Relaxed structures from a DFT study of these cases:
- an O vacancy with added H near the interface of amorphous SiO2 on amorphous InGaZnO4 (model 2)
- an O vacancy near the interface of amorphous SiO2 on amorphous InGaZnO4 (model 2)

They can include metastable forms and reference structures, such as a clean host or a free molecule. Learned potentials proposed many of the starting structures, and made any amorphous part.

A periodic cell (Ga20HIn20O149Si35Zn20, charge +3), relaxed in r2SCAN:
245
Lattice="11 0 0 0 11 0 0 0 26.7144" pbc="T T T"
In 0.084 9.107 0.07
Zn 9.135 1.257 0.163
O 3.599 9.032 0.21
O 7.049 1.479 0.318
O 7.481 3.912 0.261
Zn 0.004 3.611 0.511
O 6.764 6.825 0.745
Zn 5.932 0.051 0.839
O 6.926 9.435 0.922
O 9.839 10.695 1.043
Ga 2.65 10.501 1.113
Zn 2.727 7.529 1.264
O 9.79 7.992 1.379
Zn 2.709 2.525 1.748
O 3.934 6.097 1.676
O 4.341 0.056 1.799
O 9.728 2.533 1.751
O 1.458 9.233 1.832
O 1.248 4.01 2.035
O 9.155 5.423 1.997
O 1.823 0.896 2.164
Zn 10.85 0.859 2.235
Zn 10.813 6.657 2.22
In 8.066 3.556 2.279
In 8.595 9.411 2.267
In 5.734 6.35 2.524
H 5.398 3.813 2.805
O 1.561 6.843 2.905
O 3.881 3.287 3.049
O 6.274 4.283 2.995
In 2.838 5.171 3.224
Ga 4.557 10.218 3.458
O 7.328 7.178 3.617
Ga 1.581 8.605 3.641
In 0.006 3.671 3.673
O 3.495 8.729 3.678
O 8.774 10.849 3.689
Ga 8.732 6.015 3.819
O 6.316 10.025 3.861
O 0.15 1.697 4.085
Zn 1.875 0.831 4.286
O 9.02 4.135 4.266
O 10.227 6.867 4.33
O 4.442 6.215 4.415
O 3.748 0.494 4.526
Zn 4.611 2.302 4.585
O 0.836 10.045 4.631
Ga 7.402 0.109 5.049
Zn 10.147 0.293 5.002
O 1.403 4.67 5.044
Zn 6.69 8.384 5.095
Ga 3.642 7.711 5.386
O 1.762 7.823 5.555
O 5.935 1.234 5.831
O 8.633 1.359 5.828
O 4.22 3.728 5.855
Ga 5.228 5.292 5.896
In 0.173 6.412 6.142
O 4.865 8.98 6.052
O 7.963 9.53 6.069
O 2.199 1.825 6.217
Ga 2.414 3.668 6.284
O 6.435 6.79 6.317
In 8.957 3.387 6.371
O 6.821 4.287 6.378
In 4.248 0.008 6.542
Ga 0.968 9.522 6.47
O 9.373 5.418 6.812
O 10.804 0.071 6.926
O 3.933 6.468 6.95
Zn 6.226 2.61 7.302
Ga 7.639 5.828 7.345
O 2.517 10.001 7.313
Ga 0.827 1.509 7.446
O 10.861 3.1 7.371
O 10.722 8.379 7.361
Ga 8.872 8.876 7.545
Zn 5.409 7.808 7.623
Zn 8.868 0.713 7.719
O 2.497 4.137 8.077
O 0.945 6.155 8.146
O 8.075 2.45 8.165
Ga 2.874 6.026 8.419
O 8.138 7.415 8.37
O 4.429 0.627 8.536
Zn 0.331 4.372 8.832
O 8.477 10.175 8.788
Zn 3.347 2.521 8.874
O 5.361 3.078 8.961
O 1.666 1.439 9.068
O 7.221 5.196 9.079
Ga 0.584 7.867 9.201
O 5.283 8.777 9.16
In 3.392 9.784 9.215
O 2.513 7.727 9.445
O 4.21 5.819 9.752
Ga 8.719 6.181 9.834
Ga 8.603 2.791 9.901
Ga 5.654 4.641 9.922
O 9.951 1.485 9.982
O 0.539 9.629 9.987
O 9.533 4.419 10.18
O 10.271 7.163 10.237
Zn 9.799 10.496 10.205
In 5.284 1.35 10.429
Ga 0.667 1.93 10.518
In 6.896 8.863 10.454
O 3.689 2.634 10.833
O 1.031 3.775 10.775
O 7.346 2.144 11.107
Ga 3.748 7.057 11.149
O 3.443 10.639 11.083
O 7.849 7.064 11.207
O 6.044 10.633 11.318
O 8.642 9.689 11.582
Ga 2.727 3.888 11.664
O 5.886 4.719 11.74
In 1.535 10.094 11.771
O 5.33 7.876 11.9
Zn 10.563 4.634 11.955
O 0.818 1.069 12.103
O 3.013 5.652 12.215
O 2.712 8.245 12.207
In 9.627 7.904 12.306
In 7.518 0.345 12.56
Zn 6.914 3.376 12.688
O 10.807 6.283 12.813
In 6.688 6.354 12.828
In 4.35 9.65 12.797
Zn 1.489 7.02 13.162
O 0.307 9.027 13.29
O 2.526 3.392 13.412
O 6.128 1.859 13.499
O 8.086 4.719 13.503
O 10.332 3.457 13.605
O 9.014 0.732 13.805
O 2.438 10.441 13.797
In 0.905 2.071 13.921
O 8.162 7.528 13.855
O 5.664 10.489 14.147
In 3.437 5.016 14.295
O 5.251 6.172 14.407
Si 1.127 9.816 14.498
Si 9.167 4.096 14.581
Si 5.596 0.995 14.783
O 0.163 0.044 14.976
O 2.158 6.483 15.048
Si 9.515 10.981 15.12
O 4.123 1.473 15.251
O 8.918 9.505 15.271
O 8.288 3.014 15.404
Si 8.156 8.096 15.375
O 4.013 8.208 15.584
O 1.624 2.432 15.747
O 9.835 5.034 15.735
Si 5.279 7.196 15.709
O 6.586 8.103 15.796
O 1.418 8.878 15.76
O 6.6 1.146 16.049
Si 2.513 7.731 16.05
Si 3.142 2.356 16.176
O 3.852 3.932 16.166
O 9.195 0.782 16.469
Si 7.993 1.855 16.49
O 8.904 7.273 16.521
O 5.056 6.182 16.946
Si 9.389 5.845 17.081
Si 4.639 4.7 17.434
O 2.549 7.461 17.62
O 3.16 1.884 17.702
O 5.916 3.84 17.82
O 8.186 5.087 17.848
O 8.012 2.429 17.989
O 10.536 6.13 18.18
O 0.737 0.75 18.459
Si 7.399 3.83 18.479
O 3.647 4.782 18.674
Si 2.021 1.722 18.837
Si 2.571 7.88 19.189
O 1.42 3.154 19.279
O 9.841 9.76 19.32
O 2.977 9.422 19.434
Si 10.85 0.02 19.618
Si 10.85 6.518 19.732
O 1.124 7.502 19.769
O 2.885 1.028 20.026
O 3.65 7.015 20.003
O 7.379 3.863 20.083
Si 3.806 5.428 20.163
O 9.946 1.105 20.441
O 0.134 5.12 20.522
O 9.693 7.394 20.477
Si 2.551 10.533 20.544
Si 1.275 3.973 20.665
Si 9.297 8.956 20.664
O 0.956 10.444 20.667
O 5.266 5.229 20.751
O 7.709 9.021 21.047
O 2.667 4.718 21.054
Si 6.55 4.473 21.327
O 1.003 2.848 21.8
Si 9.435 0.551 21.883
O 9.834 9.931 21.919
O 7.813 0.516 22.024
O 3.181 10.334 21.999
O 7.464 5.535 22.106
O 6.005 3.286 22.278
Si 7.26 9.989 22.294
O 5.67 9.869 22.387
O 10.114 1.464 23.038
Si 4.386 10.597 23.01
O 4.761 1.147 23.235
Si 0.525 2.252 23.201
O 9.7 4.97 23.354
Si 8.344 5.881 23.401
O 8.966 7.393 23.382
Si 5.343 2.602 23.548
O 7.825 9.661 23.802
O 1.5 1.239 24.049
O 4.07 3.429 24.184
O 0.554 3.485 24.251
O 1.017 6.047 24.255
Si 10.868 4.918 24.436
Si 8.927 8.643 24.401
O 3.96 9.984 24.454
O 6.486 2.561 24.725
O 7.552 5.595 24.757
O 3.274 7.394 24.843
O 10.312 9.248 24.908
Si 2.106 6.41 25.393
Si 4.068 8.692 25.405
O 5.65 8.352 25.513
Si 1.361 1.296 25.663
Si 3.574 3.586 25.702
O 8.243 8.041 25.814
O 2.797 4.986 25.914
O 10.331 4.966 26.007
O 10.953 1.872 26.253
O 2.546 2.377 26.276
Si 6.451 2.866 26.3
O 1.635 10.829 26.291
In 8.45 5.798 26.585
O 1.338 7.169 26.616
Si 6.817 8.186 26.579
O 4.892 3.282 26.671

A periodic cell (Ga20HIn20O149Si35Zn20, net moment 1 μB), relaxed in r2SCAN:
245
Lattice="11 0 0 0 11 0 0 0 26.7144" pbc="T T T"
In 8.391 5.698 0.077
O 3.544 9.028 0.148
In 10.979 9.012 0.08
Zn 9 1.114 0.224
O 6.939 1.385 0.169
O 7.228 3.88 0.54
Zn 10.705 3.472 0.629
O 6.696 6.818 0.705
Zn 5.844 0.024 0.847
O 6.805 9.393 0.897
O 9.726 10.528 1.029
Ga 2.556 10.497 1.101
Zn 2.652 7.537 1.233
O 9.723 7.797 1.314
Zn 2.356 2.543 1.709
O 3.932 6.188 1.655
O 4.248 0.023 1.792
O 9.48 2.345 1.772
O 1.439 9.164 1.802
O 1.017 4.047 1.997
O 1.66 0.831 2.147
O 9.079 5.259 2.074
In 8.49 9.218 2.304
Zn 10.6 0.719 2.43
Zn 10.703 6.551 2.36
In 5.696 6.6 2.546
In 7.855 3.358 2.599
O 1.494 6.834 2.932
O 3.552 3.294 2.96
In 2.827 5.219 3.178
H 6.45 2.237 3.305
O 7.448 7.576 3.414
Ga 4.62 10.239 3.462
O 6.732 5.022 3.62
Ga 1.657 8.601 3.625
O 3.571 8.736 3.667
O 6.438 10.206 3.707
O 9.053 10.713 3.664
In 0.06 3.685 3.812
Ga 8.476 5.918 3.796
Zn 4.847 2.378 4.003
Zn 2.008 0.874 4.246
O 0.234 1.697 4.176
O 9.093 3.986 4.38
O 4.428 6.217 4.405
O 10.056 6.649 4.4
O 3.968 0.633 4.494
O 1.032 10.066 4.617
Ga 7.581 0.084 4.921
Zn 10.303 0.244 5.136
O 1.578 4.651 5.067
Zn 6.776 8.428 5.076
Ga 5.726 5.106 5.316
Ga 3.704 7.683 5.436
O 1.787 7.786 5.518
O 4.602 3.578 5.604
O 8.74 1.266 5.815
O 5.023 8.978 5.92
O 8.104 9.512 6.023
Ga 2.776 3.608 6.124
In 0.235 6.347 6.127
O 6.599 6.681 6.134
O 6.27 0.882 6.309
O 2.373 1.789 6.252
In 9.056 3.257 6.426
O 7.052 4.205 6.388
In 4.347 0.045 6.531
Ga 1.125 9.481 6.456
O 0.041 10.972 6.948
O 3.956 6.672 7.025
O 9.545 5.304 7.124
Zn 6.119 2.712 7.257
Ga 7.728 5.78 7.323
O 2.728 9.862 7.26
Ga 0.927 1.496 7.433
O 10.918 3.03 7.42
O 10.827 8.337 7.379
Zn 5.529 7.74 7.516
Ga 9.003 8.879 7.503
Zn 7.915 0.573 7.568
O 2.807 4.123 7.88
O 8.039 2.415 8.193
O 1.055 6.123 8.19
O 8.184 7.43 8.298
Ga 2.956 5.962 8.367
O 4.42 0.644 8.586
Zn 0.012 4.514 8.686
O 8.41 10.143 8.759
Zn 3.353 2.531 8.871
O 5.401 3.078 9.005
O 5.417 8.793 9.037
O 1.689 1.445 9.105
O 7.176 5.284 9.073
Ga 0.651 7.848 9.209
In 3.519 9.742 9.193
O 2.569 7.762 9.55
O 4.158 5.768 9.809
Ga 8.705 6.227 9.797
Ga 8.612 2.771 9.883
Ga 5.645 4.66 9.925
O 0.535 9.613 10.002
Zn 9.855 10.583 10.027
O 9.957 1.532 10.152
O 9.494 4.444 10.174
O 10.304 7.136 10.222
In 7 8.958 10.331
In 5.25 1.351 10.451
Ga 0.693 2.012 10.519
O 1.034 3.836 10.823
O 3.686 2.676 10.851
O 7.358 2.186 11.132
Ga 3.688 7.106 11.124
O 3.5 10.636 11.076
O 7.873 7.148 11.179
O 6.101 10.647 11.334
O 8.733 9.767 11.509
Ga 2.728 3.947 11.658
In 1.569 10.139 11.743
O 5.897 4.761 11.758
Zn 10.579 4.703 11.921
O 5.303 7.889 11.854
O 0.897 1.12 12.102
O 2.977 5.715 12.24
In 9.656 7.975 12.247
O 2.71 8.297 12.28
In 7.652 0.431 12.442
Zn 6.898 3.411 12.699
O 10.779 6.333 12.847
In 6.684 6.434 12.774
In 4.399 9.667 12.77
Zn 1.469 7.07 13.169
O 0.304 9.09 13.302
O 2.584 3.44 13.428
O 6.185 1.84 13.5
O 8.066 4.76 13.547
O 10.332 3.487 13.605
O 8.16 7.609 13.832
O 2.444 10.517 13.806
O 9.005 0.745 13.86
In 0.945 2.124 13.891
O 5.602 10.476 14.22
In 3.468 5.094 14.263
O 5.28 6.239 14.417
Si 1.143 9.875 14.49
Si 9.167 4.114 14.578
Si 5.614 0.996 14.772
O 0.176 0.085 15.02
O 2.171 6.519 15.077
Si 9.535 0.002 15.159
O 4.157 1.549 15.237
O 8.966 9.517 15.348
O 8.295 3.039 15.43
Si 8.172 8.125 15.364
O 4.03 8.249 15.636
O 1.636 2.488 15.738
Si 5.302 7.247 15.722
O 9.853 5.021 15.757
O 6.61 8.151 15.823
O 1.441 8.93 15.76
O 6.599 1.162 16.065
Si 3.162 2.423 16.14
Si 2.521 7.777 16.057
O 3.874 3.995 16.16
O 9.194 0.806 16.509
Si 7.988 1.873 16.5
O 8.889 7.253 16.503
O 5.091 6.229 16.967
Si 9.397 5.845 17.08
Si 4.647 4.75 17.433
O 2.536 7.504 17.636
O 3.17 1.948 17.673
O 5.913 3.892 17.863
O 8.219 5.094 17.901
O 7.985 2.445 18.009
O 10.557 6.155 18.166
O 0.749 0.771 18.411
Si 7.397 3.85 18.516
O 3.631 4.827 18.66
Si 2.021 1.76 18.787
Si 2.567 7.905 19.202
O 1.398 3.174 19.261
O 9.872 9.757 19.259
O 2.978 9.444 19.457
Si 10.852 0.041 19.564
Si 10.851 6.528 19.723
O 1.124 7.514 19.793
O 2.893 1.068 19.971
O 3.643 7.034 20.02
O 7.365 3.878 20.125
Si 3.789 5.442 20.159
O 9.911 1.117 20.353
O 9.681 7.406 20.44
O 0.117 5.127 20.513
Si 2.553 10.592 20.529
Si 9.29 8.971 20.603
O 0.955 10.506 20.638
Si 1.254 3.973 20.663
O 5.245 5.227 20.748
O 2.645 4.726 21.039
O 7.697 9.031 20.96
Si 6.493 4.441 21.372
Si 9.387 0.571 21.798
O 0.985 2.838 21.784
O 9.818 9.959 21.839
O 7.766 0.515 21.911
O 3.187 10.454 21.98
O 7.35 5.469 22.242
Si 7.239 9.984 22.224
O 5.888 3.231 22.254
O 5.647 9.851 22.311
O 10.033 1.5 22.945
Si 4.4 10.586 23.015
Si 0.463 2.236 23.181
O 4.867 1.087 23.365
O 9.621 4.935 23.397
O 8.85 7.364 23.372
Si 8.272 5.844 23.513
Si 5.308 2.61 23.608
O 7.834 9.682 23.711
O 1.374 1.178 24.025
O 3.955 3.351 24.172
O 0.493 3.452 24.231
O 0.924 5.989 24.279
Si 8.878 8.63 24.383
O 3.905 9.899 24.381
Si 10.779 4.859 24.498
O 6.454 2.769 24.757
O 3.203 7.336 24.798
O 7.553 5.585 24.907
O 10.298 9.172 24.853
Si 2.043 6.36 25.389
O 5.586 8.278 25.44
Si 4.005 8.632 25.37
Si 1.2 1.237 25.653
Si 3.45 3.505 25.7
O 8.171 8.118 25.781
O 2.745 4.943 25.898
O 10.232 4.863 26.045
O 10.778 1.795 26.201
O 2.371 2.342 26.235
O 1.537 10.782 26.264
Si 6.343 2.852 26.376
Si 6.747 8.172 26.53
O 1.292 7.136 26.591
O 4.742 3.151 26.661

A periodic cell (Ga20HIn20O149Si35Zn20, charge +3), relaxed in r2SCAN:
245
Lattice="11 0 0 0 11 0 0 0 26.7144" pbc="T T T"
In 0.062 9.111 0.087
Zn 9.116 1.271 0.19
O 3.575 9.024 0.208
O 7.035 1.471 0.304
O 7.493 3.895 0.254
Zn 10.94 3.636 0.53
O 6.735 6.795 0.744
Zn 5.922 0.039 0.807
O 6.897 9.416 0.929
Ga 2.643 10.506 1.11
O 9.813 10.703 1.059
Zn 2.725 7.514 1.257
O 9.763 8.004 1.389
Zn 2.605 2.554 1.645
O 3.898 6.055 1.702
O 4.339 0.052 1.78
O 9.705 2.553 1.796
O 1.439 9.257 1.83
O 1.244 4.025 2.037
O 9.168 5.405 2.012
O 1.821 0.91 2.169
Zn 10.834 0.845 2.258
In 8.001 3.544 2.319
Zn 10.768 6.679 2.257
In 8.555 9.409 2.284
In 5.747 6.196 2.519
H 4.77 3.602 2.664
O 1.527 6.886 2.901
O 3.872 3.257 2.962
O 6.255 4.21 3.056
In 2.777 5.226 3.269
Ga 4.575 10.232 3.444
In 10.963 3.663 3.645
O 7.312 7.18 3.586
Ga 1.582 8.637 3.635
O 3.487 8.763 3.687
O 8.805 10.84 3.707
Ga 8.695 5.998 3.824
O 6.338 10.047 3.846
O 0.173 1.702 4.094
Zn 1.908 0.847 4.281
O 9.032 4.144 4.317
O 4.423 6.228 4.41
O 10.188 6.86 4.354
O 3.799 0.547 4.5
Zn 4.748 2.314 4.591
O 0.862 10.067 4.644
Zn 10.174 0.303 5.016
O 1.415 4.652 5.007
Ga 7.432 0.103 5.062
Zn 6.696 8.379 5.062
Ga 3.645 7.727 5.385
O 1.76 7.821 5.556
O 8.658 1.357 5.844
O 4.204 3.749 5.754
O 5.972 1.232 5.854
Ga 5.24 5.295 5.871
O 4.878 8.993 6.037
O 7.959 9.518 6.071
O 2.228 1.808 6.223
In 0.154 6.423 6.152
Ga 2.421 3.655 6.262
O 6.457 6.787 6.294
In 8.979 3.391 6.388
O 6.808 4.282 6.406
In 4.248 0.024 6.529
Ga 0.979 9.518 6.476
O 10.823 0.068 6.942
O 9.384 5.412 6.889
O 3.957 6.476 6.946
Zn 6.264 2.596 7.335
O 2.534 9.995 7.308
O 10.896 3.102 7.364
Ga 7.63 5.823 7.357
O 10.723 8.376 7.364
Ga 0.851 1.505 7.451
Ga 8.869 8.872 7.547
Zn 5.437 7.82 7.6
Zn 8.899 0.714 7.733
O 2.536 4.134 8.046
O 0.965 6.15 8.14
O 8.103 2.452 8.178
Ga 2.894 6.021 8.407
O 8.118 7.425 8.383
O 4.442 0.624 8.529
Zn 0.323 4.381 8.831
O 8.489 10.174 8.792
Zn 3.361 2.525 8.872
O 5.375 3.066 8.975
O 1.686 1.437 9.073
O 7.223 5.195 9.094
Ga 0.599 7.861 9.204
O 5.297 8.767 9.152
In 3.413 9.778 9.207
O 2.527 7.724 9.442
O 4.208 5.802 9.757
Ga 8.725 6.177 9.835
Ga 8.616 2.785 9.92
Ga 5.657 4.634 9.933
O 9.967 1.481 9.983
O 0.552 9.624 9.987
O 9.542 4.416 10.186
O 10.28 7.156 10.229
Zn 9.814 10.49 10.208
In 5.277 1.335 10.44
In 6.913 8.854 10.444
Ga 0.684 1.933 10.517
O 3.693 2.635 10.834
O 1.042 3.78 10.767
O 7.356 2.137 11.117
Ga 3.754 7.054 11.144
O 3.461 10.64 11.076
O 7.862 7.059 11.213
O 6.057 10.622 11.318
O 8.653 9.685 11.582
Ga 2.735 3.894 11.664
O 5.887 4.713 11.751
In 1.551 10.096 11.767
O 5.339 7.869 11.894
Zn 10.574 4.635 11.957
O 0.832 1.071 12.101
O 3.018 5.656 12.219
O 2.723 8.248 12.202
In 9.636 7.902 12.308
In 7.527 0.339 12.56
Zn 6.918 3.37 12.696
O 10.82 6.284 12.811
In 6.695 6.351 12.83
In 4.364 9.644 12.792
Zn 1.501 7.023 13.163
O 0.319 9.026 13.286
O 2.533 3.394 13.411
O 6.128 1.851 13.499
O 8.094 4.718 13.502
O 10.341 3.457 13.605
O 9.023 0.734 13.804
O 2.449 10.441 13.793
In 0.914 2.07 13.919
O 8.168 7.528 13.857
O 5.67 10.482 14.15
In 3.444 5.015 14.298
O 5.258 6.172 14.409
Si 1.137 9.817 14.494
Si 9.174 4.095 14.58
Si 5.601 0.988 14.785
O 0.171 0.043 14.972
O 2.166 6.484 15.049
Si 9.523 10.982 15.119
O 4.129 1.464 15.258
O 8.922 9.508 15.269
O 8.293 3.013 15.4
Si 8.164 8.097 15.376
O 4.022 8.208 15.589
O 1.63 2.429 15.746
O 9.84 5.033 15.735
Si 5.287 7.194 15.713
O 6.596 8.098 15.803
O 1.428 8.88 15.758
O 6.609 1.143 16.049
Si 2.521 7.733 16.052
Si 3.146 2.351 16.18
O 3.857 3.926 16.167
O 9.204 0.785 16.468
Si 8 1.855 16.488
O 8.92 7.277 16.519
O 5.06 6.177 16.948
Si 9.391 5.845 17.08
Si 4.639 4.697 17.437
O 2.551 7.464 17.622
O 3.156 1.88 17.706
O 5.912 3.835 17.832
O 8.177 5.091 17.834
O 8.017 2.433 17.986
O 10.531 6.122 18.187
O 0.732 0.746 18.463
Si 7.401 3.833 18.477
O 3.637 4.783 18.669
Si 2.016 1.718 18.84
Si 2.568 7.88 19.192
O 1.414 3.151 19.281
O 9.833 9.756 19.324
O 2.974 9.42 19.443
Si 10.842 0.017 19.622
Si 10.846 6.517 19.736
O 1.119 7.502 19.768
O 2.877 1.025 20.032
O 3.644 7.011 20.008
O 7.393 3.873 20.08
Si 3.801 5.423 20.16
O 9.936 1.102 20.442
O 0.133 5.12 20.528
O 9.69 7.392 20.483
Si 2.543 10.531 20.551
Si 1.271 3.971 20.666
O 5.265 5.221 20.736
Si 9.29 8.954 20.671
O 0.947 10.441 20.671
O 2.666 4.711 21.054
O 7.702 9.014 21.053
Si 6.551 4.477 21.32
O 0.994 2.849 21.803
Si 9.421 0.55 21.883
O 9.825 9.931 21.924
O 7.799 0.51 22.024
O 3.168 10.331 22.009
O 7.45 5.546 22.106
O 6.011 3.284 22.267
Si 7.249 9.982 22.299
O 5.659 9.864 22.386
O 10.093 1.471 23.036
Si 4.379 10.599 23.012
O 4.755 1.15 23.222
Si 0.504 2.258 23.201
O 9.684 4.97 23.351
Si 8.328 5.882 23.406
O 8.954 7.393 23.395
Si 5.343 2.602 23.536
O 7.809 9.658 23.809
O 1.473 1.243 24.053
O 4.068 3.435 24.165
O 1 6.052 24.247
O 0.534 3.488 24.254
Si 10.851 4.924 24.433
Si 8.906 8.64 24.417
O 3.963 9.999 24.465
O 6.479 2.56 24.717
O 7.537 5.589 24.759
O 3.25 7.412 24.819
O 10.288 9.25 24.927
Si 2.091 6.424 25.38
Si 4.053 8.695 25.402
O 5.629 8.336 25.518
Si 1.338 1.309 25.665
Si 3.576 3.606 25.68
O 8.219 8.031 25.824
O 2.8 5.003 25.892
O 10.317 4.981 26.004
O 10.942 1.889 26.28
O 2.536 2.399 26.258
Si 6.45 2.867 26.292
O 1.624 10.848 26.296
In 8.433 5.788 26.595
O 1.332 7.175 26.61
Si 6.791 8.164 26.59
O 4.888 3.296 26.657

A periodic cell (Ga20HIn20O149Si35Zn20, charge +1), relaxed in r2SCAN:
245
Lattice="11 0 0 0 11 0 0 0 26.7144" pbc="T T T"
In 8.394 5.742 0.066
In 10.961 9.048 0.067
Zn 9.01 1.208 0.217
O 6.935 1.447 0.238
O 3.526 9.036 0.166
Zn 10.844 3.512 0.606
O 7.228 3.939 0.57
O 6.707 6.863 0.743
Zn 5.802 0.072 0.834
O 6.758 9.439 0.883
O 9.703 10.588 0.996
Ga 2.506 10.498 1.087
Zn 2.632 7.534 1.243
O 9.713 7.876 1.338
O 3.932 6.205 1.679
O 4.178 0.099 1.753
Zn 2.519 2.485 1.802
O 9.569 2.471 1.768
O 1.414 9.166 1.821
O 1.139 4.003 2.048
O 1.585 0.855 2.128
O 9.063 5.378 2.1
In 8.447 9.29 2.256
Zn 10.525 0.776 2.411
Zn 10.677 6.621 2.382
In 7.947 3.501 2.59
In 5.692 6.664 2.572
O 1.476 6.805 2.947
O 3.688 3.294 3.056
In 2.852 5.209 3.197
H 6.935 2.088 3.356
Ga 4.486 10.295 3.421
O 7.405 7.715 3.455
O 8.835 10.911 3.531
Ga 1.582 8.567 3.644
O 6.75 5.096 3.656
O 3.495 8.768 3.686
O 6.287 10.338 3.723
In 0.071 3.621 3.783
Ga 8.454 6.062 3.836
Zn 1.771 0.748 4.185
O 0.089 1.644 4.26
O 9.161 4.087 4.392
O 4.431 6.323 4.392
O 10.023 6.814 4.418
O 3.641 0.541 4.481
Ga 7.299 0.751 4.463
Zn 4.555 2.365 4.473
O 0.785 9.98 4.603
Zn 9.999 0.083 5.118
O 1.477 4.691 5.102
Zn 6.859 8.757 5.102
Ga 5.691 5.23 5.357
Ga 3.692 7.765 5.436
O 1.766 7.814 5.541
O 8.543 1.388 5.721
O 5.847 1.394 5.751
O 4.428 3.875 5.756
O 5.011 9.089 5.953
In 0.187 6.382 6.131
O 6.624 6.793 6.13
O 8.301 9.615 6.095
Ga 2.639 3.758 6.266
O 2.4 1.908 6.357
In 9.053 3.346 6.425
O 7.023 4.269 6.375
In 4.244 0.11 6.481
Ga 1.023 9.511 6.458
O 10.912 0.043 6.911
O 3.953 6.732 7.013
O 9.503 5.38 7.056
Zn 6.17 2.727 7.24
Ga 7.706 5.83 7.321
O 2.618 9.947 7.261
Ga 0.892 1.508 7.409
O 10.899 3.064 7.442
O 10.82 8.361 7.428
Zn 8.345 0.492 7.457
Zn 5.554 7.799 7.484
Ga 8.991 8.817 7.577
O 8.041 2.326 8.141
O 2.627 4.202 8.054
O 1.037 6.182 8.171
Ga 2.96 6.087 8.395
O 8.144 7.413 8.387
O 4.501 0.613 8.512
Zn 3.346 2.527 8.849
Zn 0.359 4.421 8.785
O 8.431 10.122 8.811
O 5.369 3.094 8.95
O 1.689 1.429 9.074
O 7.233 5.191 9.056
O 5.405 8.758 9.056
In 3.532 9.742 9.148
Ga 0.635 7.85 9.219
O 2.569 7.766 9.54
Ga 8.621 2.741 9.84
O 4.228 5.826 9.777
Ga 8.743 6.142 9.815
Ga 5.668 4.662 9.9
O 0.514 9.598 10.025
O 9.967 1.5 10.113
Zn 9.824 10.55 10.124
O 9.52 4.385 10.194
O 10.309 7.11 10.232
In 5.311 1.358 10.383
In 6.996 8.892 10.35
Ga 0.699 1.959 10.507
O 3.706 2.627 10.827
O 1.061 3.807 10.764
O 3.489 10.608 11.029
O 7.352 2.146 11.085
Ga 3.744 7.09 11.138
O 7.888 7.073 11.184
O 6.082 10.633 11.288
Ga 2.761 3.909 11.636
O 8.692 9.707 11.557
O 5.909 4.732 11.731
In 1.583 10.106 11.735
Zn 10.575 4.649 11.928
O 5.351 7.888 11.859
O 0.9 1.093 12.091
O 3.018 5.676 12.21
In 9.662 7.918 12.259
O 2.748 8.267 12.271
In 7.581 0.372 12.485
Zn 6.936 3.387 12.655
In 4.409 9.669 12.741
O 10.819 6.287 12.829
In 6.705 6.387 12.785
Zn 1.494 7.047 13.164
O 0.328 9.049 13.281
O 2.574 3.415 13.397
O 6.181 1.86 13.491
O 8.092 4.723 13.523
O 10.35 3.459 13.607
O 8.996 0.721 13.834
O 8.188 7.548 13.839
O 2.455 10.491 13.782
In 0.952 2.087 13.891
O 5.658 10.491 14.152
In 3.463 5.057 14.261
O 5.276 6.21 14.394
Si 1.151 9.848 14.472
Si 9.183 4.093 14.58
Si 5.626 1 14.76
O 0.178 0.064 14.977
O 2.183 6.499 15.069
Si 9.533 10.978 15.133
O 4.158 1.507 15.233
O 8.978 9.487 15.315
O 8.313 3.02 15.431
Si 8.179 8.096 15.362
O 4.037 8.233 15.606
O 1.653 2.471 15.725
O 9.854 5.022 15.748
Si 5.305 7.225 15.697
O 1.448 8.911 15.743
O 6.607 8.138 15.781
O 6.61 1.149 16.05
Si 3.174 2.394 16.143
O 3.896 3.963 16.146
Si 2.533 7.761 16.05
O 9.202 0.779 16.487
Si 8 1.853 16.499
O 8.87 7.237 16.522
O 5.1 6.207 16.941
Si 9.403 5.83 17.087
Si 4.662 4.73 17.423
O 2.555 7.513 17.63
O 3.172 1.929 17.675
O 5.929 3.877 17.859
O 8.243 5.057 17.911
O 7.991 2.413 18.009
O 10.565 6.157 18.163
O 0.749 0.763 18.414
Si 7.409 3.821 18.526
O 3.637 4.815 18.64
Si 2.021 1.752 18.793
Si 2.582 7.903 19.203
O 1.397 3.169 19.255
O 9.864 9.761 19.267
O 2.996 9.438 19.477
Si 10.854 0.036 19.572
Si 10.857 6.533 19.722
O 1.135 7.511 19.785
O 2.891 1.065 19.978
O 3.658 7.021 20.005
O 7.371 3.848 20.136
Si 3.796 5.429 20.142
O 9.924 1.119 20.365
O 9.688 7.411 20.445
O 0.119 5.128 20.51
Si 2.556 10.59 20.541
Si 9.288 8.974 20.613
O 0.959 10.492 20.64
Si 1.255 3.974 20.654
O 5.251 5.199 20.728
O 2.65 4.722 21.024
O 7.694 9.037 20.974
Si 6.495 4.427 21.374
Si 9.396 0.574 21.807
O 0.988 2.847 21.784
O 7.774 0.526 21.92
O 9.818 9.96 21.852
O 3.18 10.477 22.002
O 7.34 5.47 22.242
Si 7.234 10 22.227
O 5.893 3.235 22.284
O 5.641 9.881 22.319
O 10.044 1.502 22.958
Si 4.394 10.607 23.033
Si 0.468 2.252 23.182
O 4.861 1.103 23.414
O 9.6 4.941 23.414
O 8.83 7.372 23.38
Si 8.253 5.854 23.514
Si 5.307 2.628 23.64
O 7.815 9.694 23.722
O 1.392 1.206 24.032
O 3.958 3.378 24.204
O 0.492 3.473 24.232
O 0.904 6.014 24.284
Si 8.861 8.642 24.383
O 3.901 9.912 24.4
Si 10.77 4.874 24.499
O 6.444 2.793 24.803
O 3.179 7.349 24.815
O 10.285 9.178 24.849
O 7.535 5.604 24.915
Si 2.016 6.377 25.4
Si 3.986 8.642 25.381
O 5.562 8.267 25.452
Si 1.208 1.259 25.655
Si 3.439 3.529 25.725
O 8.159 8.136 25.795
O 2.706 4.955 25.922
O 10.239 4.885 26.061
O 10.793 1.834 26.2
O 2.387 2.341 26.264
O 1.508 10.787 26.254
Si 6.332 2.902 26.418
Si 6.728 8.195 26.534
O 1.265 7.152 26.607
O 4.731 3.203 26.706
